Relaxed structures: amorphous Zn30Sn28In24Ga18 oxide

A learned potential made each cell by melting and quenching, and DFT then relaxed it at 0 K.

A cell of the glass, with its volume free (Ga7In9O58Sn11Zn12), relaxed in r2SCAN+rVV10:
97
Lattice="10.6465 0 0 0 10.6465 0 0 0 10.6465" pbc="T T T"
O 3.357 1.394 0.022
In 3.551 8.084 0.29
In 1.361 0.86 0.545
Zn 7.952 1.463 0.522
O 2.929 4.276 0.457
O 10.331 5.406 0.643
In 4.591 2.994 0.703
Ga 8.351 9.11 0.77
O 6.054 1.544 0.927
O 8.808 3.126 0.986
Ga 5.441 10.499 1.061
Zn 1.118 4.191 1.169
O 6.048 4.616 1.177
O 9.07 0.128 1.452
O 6.845 9.6 1.879
O 1.209 2.406 1.957
Ga 10.178 6.588 1.957
O 3.934 6.868 2.066
O 9.121 8.095 2.251
O 1.347 10.34 2.263
O 1.066 7.5 2.367
O 4.301 9.813 2.389
O 4.396 3.098 2.914
In 8.411 3.622 2.874
Sn 5.396 5.376 2.87
O 1.577 4.866 3.136
O 6.555 6.979 3.052
Ga 8.158 10.583 3.133
Zn 0.157 9.041 3.248
O 9.297 5.606 3.346
Zn 0.333 1.373 3.424
Zn 2.513 3.061 3.421
Zn 5.666 8.72 3.412
Ga 2.82 10.23 3.378
Sn 2.489 6.697 3.5
O 7.48 1.613 3.605
O 6.643 4.112 3.876
Ga 5.834 2.407 3.984
Sn 8.26 7.269 4.092
O 9.864 10.599 4.097
O 9.898 2.864 4.159
O 2.527 8.664 4.32
O 2.427 1.065 4.421
O 4.144 5.651 4.358
O 7.571 9.236 4.418
Zn 0.188 4.557 4.485
O 9.979 7.924 4.972
O 5.131 1.072 5.094
O 5.169 8.535 5.361
O 2.281 3.369 5.521
O 2.063 6.399 5.516
Zn 8.755 2.102 5.597
O 7.48 6.343 5.726
Zn 9.216 9.699 5.701
Sn 3.485 1.71 6.096
Sn 3.458 4.96 6.148
O 10.446 4.852 6.319
In 3.183 8.25 6.303
Zn 0.243 6.856 6.357
Ga 6.033 7.21 6.4
O 4.747 3.409 6.493
O 7.59 3.365 6.507
In 6.009 10.27 6.503
O 7.916 0.454 6.575
Zn 8.538 5.059 6.908
O 10.166 1.771 7.002
O 4.461 6.492 7.069
O 3.864 10.079 7.154
In 0.885 3.256 7.428
O 1.441 8.147 7.433
O 6.787 8.467 7.549
O 9.737 9.534 7.599
O 2.518 1.632 7.832
O 2.416 4.77 7.877
O 9.444 6.679 7.907
Sn 6.324 3.085 8.004
O 5.461 1.218 8.068
Sn 9.033 0.752 8.321
Sn 8.42 8.238 8.683
O 7.54 4.768 8.781
Sn 0.745 9.331 8.844
Sn 3.826 0.362 8.999
O 7.917 2.157 9.203
O 0.117 4.045 9.181
O 5.011 3.888 9.353
In 0.235 6.154 9.411
O 0.139 0.544 9.507
Sn 3.45 5.285 9.477
O 8.093 10.026 9.647
Zn 8.998 3.784 9.853
O 4.78 6.712 9.89
O 2.147 6.781 9.942
O 2.35 9.716 9.944
O 10.222 8.206 9.993
O 4.886 9.64 10.182
In 6.575 5.826 10.253
O 7.737 7.508 10.453

A cell of the glass, with its volume free (Ga7In9O58Sn11Zn12), relaxed in r2SCAN+rVV10:
97
Lattice="10.6968 0 0 0 10.6968 0 0 0 10.6968" pbc="T T T"
Sn 8.39 3.833 0.182
O 9.567 7.775 0.323
Ga 0.807 0.602 0.54
Sn 0.831 7.896 0.588
O 5.398 0.797 0.708
O 2.778 7.662 0.655
O 1.679 2.417 0.778
O 4.955 5.902 0.856
O 6.456 3.416 1.253
O 8.018 5.543 1.322
Zn 0.428 4.235 1.4
Ga 4.219 10.062 1.51
O 2.414 10.621 1.519
O 9.543 3.117 1.608
O 0.371 6.16 1.754
Zn 8.538 10.299 1.827
O 10.315 0.371 1.859
Ga 6.276 5.228 1.865
Zn 3.993 7.054 2.025
Sn 9.165 6.89 2.177
Zn 2.718 1.7 2.472
Sn 5.742 1.971 2.511
O 4.938 8.66 2.523
O 0.628 8.508 2.564
O 8.107 8.514 2.58
O 3.99 3.218 2.681
O 7.462 0.966 2.766
O 4.393 0.587 3.078
In 10.285 1.964 3.215
O 1.052 3.791 3.256
Zn 1.591 9.963 3.332
O 2.835 6.191 3.413
O 6.291 5.98 3.52
In 0.923 6.901 3.943
In 6.604 8.335 3.909
O 1.5 1.131 3.988
Sn 2.86 4.201 4
O 9.594 6.307 4.085
O 6.193 2.613 4.449
O 9.437 0.266 4.456
O 8.978 2.946 4.561
O 2.852 9.142 4.719
Sn 7.717 1.231 4.802
Zn 4.448 10.323 4.798
Zn 3.95 7.024 4.918
In 6.342 4.624 5.116
O 6.424 10.298 5.105
O 4.266 4.912 5.281
O 5.478 7.838 5.54
O 0.299 8.071 5.613
O 2.058 3.543 5.803
O 8.281 8.376 5.787
In 10.314 3.675 5.93
In 1.955 1.413 6.05
Ga 9.248 6.778 6.023
In 9.849 9.77 6.01
O 4.026 0.979 6.225
O 2.469 6.719 6.164
O 7.792 5.557 6.27
Ga 2.051 8.536 6.333
O 0.013 5.562 6.531
Zn 6.591 8.91 6.683
O 7.667 1.416 6.835
O 10.664 1.816 6.824
O 1.185 10.196 6.793
Zn 5.678 1.915 6.907
O 5.918 3.81 7.14
In 3.193 5.011 7.121
Ga 7.472 4.588 7.82
O 3.207 8.917 7.848
O 9.161 3.759 7.874
Zn 3.882 10.694 7.963
O 9.311 7.001 8.107
O 9.546 10.29 8.114
Sn 9.111 1.724 8.254
O 2.382 1.128 8.511
O 1.672 4.316 8.477
O 6.775 8.829 8.547
O 5.488 0.84 8.632
Sn 0.012 5.616 8.592
O 4.187 6.174 8.593
Ga 0.759 10.692 8.555
O 1.284 7.063 9.337
In 8.76 8.608 9.28
Sn 3.329 7.74 9.43
O 0.078 1.52 9.575
Sn 2.211 2.781 9.6
O 4.127 3.34 9.639
O 7.069 4.845 9.588
O 7.798 2.186 9.772
Zn 5.116 5.055 9.851
Sn 6.191 10.184 9.915
Zn 5.747 2.34 10.01
O 10.192 4.637 10.241
O 0.906 9.707 10.151
O 4.491 9.237 10.368
O 7.973 10.026 10.674

A cell of the glass, with its volume free (Ga6In10O60Sn12Zn12), relaxed in r2SCAN+rVV10:
100
Lattice="10.6954 0 0 0 10.6954 0 0 0 10.6954" pbc="T T T"
Sn 5.784 4.829 0.042
O 2.271 8.372 0.514
O 7.733 4.086 0.564
O 2.847 1.663 0.79
In 7.934 2.013 0.824
In 3.141 10.263 0.805
In 6.303 8.346 0.871
O 4.892 3.324 1.084
O 9.185 6.333 1.172
O 10.173 1.883 1.527
O 1.685 4.32 1.645
O 6.275 6.034 1.683
O 10.295 9.604 1.828
O 4.932 9.617 1.888
Ga 8.014 5.256 2.153
Zn 1.366 8.674 2.186
Zn 3.23 2.926 2.259
O 7.427 8.581 2.541
Zn 0.21 3.388 2.581
In 9.364 7.899 2.636
O 7.275 1.521 2.687
O 3.499 6.916 2.742
Zn 1.831 5.962 2.808
Zn 5.833 0.32 2.88
Zn 10.257 0.469 2.999
O 2.585 10.016 2.964
O 9.01 3.968 3.13
In 5.035 5.66 3.364
O 0.56 7.413 3.366
O 4.239 1.507 3.53
O 1.497 2.309 3.78
O 6.283 3.967 3.863
O 8.199 6.4 3.883
In 4.092 8.683 3.861
O 3.562 4.217 3.959
O 0.699 4.852 4.083
Sn 7.886 2.667 4.25
Sn 2.476 0.684 4.542
O 9.279 1.261 4.481
O 6.147 9.78 4.526
O 5.438 7.185 4.737
Sn 7.247 8.073 4.749
O 0.676 10.414 4.722
O 9.077 8.927 4.779
Sn 4.856 2.881 4.893
In 9.582 5.321 4.985
Sn 1.928 3.847 5.238
Zn 0.705 8.275 5.216
O 2.663 8.054 5.337
O 6.494 1.78 5.49
O 3.914 10.459 5.649
O 3.053 2.306 5.929
O 8.621 3.729 5.919
Sn 9.672 10.664 5.971
Ga 6.139 10.672 6.145
O 10.581 6.622 6.259
O 5.293 3.928 6.55
O 2.648 5.318 6.542
Ga 3.333 7.073 6.647
O 7.487 7.403 6.835
O 0.687 3.674 6.861
O 7.864 10.411 6.928
O 10.6 9.179 6.985
O 5.385 9.116 7.306
O 10.243 1.333 7.35
O 1.939 0.199 7.577
Ga 6.272 2.774 7.575
Zn 0.824 5.553 7.629
O 5.491 1.004 7.707
Sn 9.548 3.195 7.717
In 9.356 7.575 7.694
Sn 3.788 10.257 7.723
Zn 1.556 2.044 7.867
Zn 3.988 4.48 7.922
O 4.5 6.491 7.942
O 2.615 8.413 8.227
O 7.851 2.414 8.407
O 9.535 5.16 8.406
Sn 6.173 7.622 8.446
Ga 0.972 9.502 8.527
In 7.353 0.231 8.941
O 2.986 3 8.932
O 5.488 3.531 9.159
O 1.585 5.947 9.319
O 10.387 8.225 9.355
O 0.229 2.905 9.503
O 3.963 0.105 9.643
O 6.911 6.098 9.583
O 7.386 8.881 9.647
Sn 3.11 7.174 9.866
Zn 8.821 5.571 10.124
O 4.911 8.056 10.06
O 0.964 10.531 10.148
Sn 4.464 2.024 10.201
O 8.985 0.571 10.271
In 1.894 4.151 10.326
Ga 0.029 1.363 10.504
O 3.848 5.428 10.515
O 6.281 1.116 10.562
Zn 9.805 9.458 10.662

A cell of the glass, with its volume free (Ga7In9O58Sn11Zn12), relaxed in r2SCAN+rVV10:
97
Lattice="10.6166 0 0 0 10.6166 0 0 0 10.6166" pbc="T T T"
O 7.613 0.55 0.024
O 6.259 5.948 0.023
O 9.284 3.225 0.168
O 1.29 3.658 0.177
In 5.259 7.987 0.23
O 2.31 9.053 0.188
O 10.467 0.257 0.324
O 4.184 3.637 0.271
Ga 3.65 1.867 0.548
Zn 2.169 7.15 0.454
Zn 8.887 9.659 0.543
O 7.362 8.36 0.885
O 9.206 5.699 1.017
O 4.918 0.799 1.351
In 0.156 2.162 1.434
O 2.205 1.154 1.486
O 6.605 3.52 1.515
Ga 8.339 4.069 1.733
Ga 5.055 4.496 1.685
Sn 1.172 9.942 1.668
In 6.853 1.434 1.908
O 2.712 6.105 1.994
O 5.008 8.65 2.155
O 10.159 8.706 2.246
O 8.745 2.406 2.583
Ga 6.802 8.698 2.697
O 5.478 5.953 2.811
In 9.629 6.739 2.81
O 0.149 0.568 2.936
O 3.739 3.662 2.874
Zn 3.922 7.288 3.041
O 2.425 9.109 3.052
O 7.529 10.362 3.051
In 4.02 10.583 3.08
O 0.631 3.392 3.17
Sn 2.013 4.782 3.328
O 8.452 4.936 3.48
O 7.813 7.458 3.587
O 5.599 1.481 3.846
O 0.707 6.288 3.922
Zn 9.611 9.959 3.905
Zn 1.055 1.672 4.248
Sn 6.794 5.795 4.344
Zn 9.058 3.113 4.418
O 2.917 1.23 4.47
O 5.302 9.516 4.519
Sn 4.238 2.817 4.658
Ga 6.675 0.176 4.843
In 1.49 8.048 4.84
O 3.494 7.282 4.938
O 5.841 4.165 5.034
O 2.701 4.272 5.186
O 0.518 9.749 5.343
O 8.363 9.798 5.434
O 10.154 1.848 5.487
O 7.483 1.578 5.811
O 6.467 7.183 5.816
O 8.367 4.142 6.04
Zn 1.929 0.142 6.202
Sn 4.724 8.429 6.16
O 4.76 2.335 6.53
Ga 8.989 0.718 6.58
In 2.789 5.673 6.717
O 1.385 7.108 6.737
Sn 6.6 3.156 6.76
O 9.29 7.11 6.924
Sn 7.766 8.401 6.95
O 3.365 9.68 7.008
O 6.157 9.678 6.968
Zn 0.344 2.762 7.096
O 1.897 1.75 7.179
Ga 9.089 5.28 7.243
O 4.281 6.981 7.478
O 0.165 4.523 7.786
O 6.584 4.834 7.782
Zn 3.452 2.526 7.942
O 8.576 10.006 8.022
O 9.584 1.743 8.141
O 3.594 4.497 8.279
In 0.281 7.727 8.343
O 1.086 9.675 8.376
O 6.668 2.071 8.498
O 6.871 7.567 8.692
Sn 5.281 5.839 8.778
In 6.479 0.026 8.87
Zn 10.289 0.164 9.021
Sn 2.975 9.955 9.011
O 8.78 5.375 9.083
O 3.436 1.239 9.418
O 4.861 9.487 9.522
Zn 8.237 2.186 9.579
O 1.078 6.26 9.747
Sn 10.471 4.65 9.87
O 9.557 8.162 9.912
Zn 2.795 4.731 10.098
O 3.853 6.585 10.126
Sn 8.062 6.864 10.227
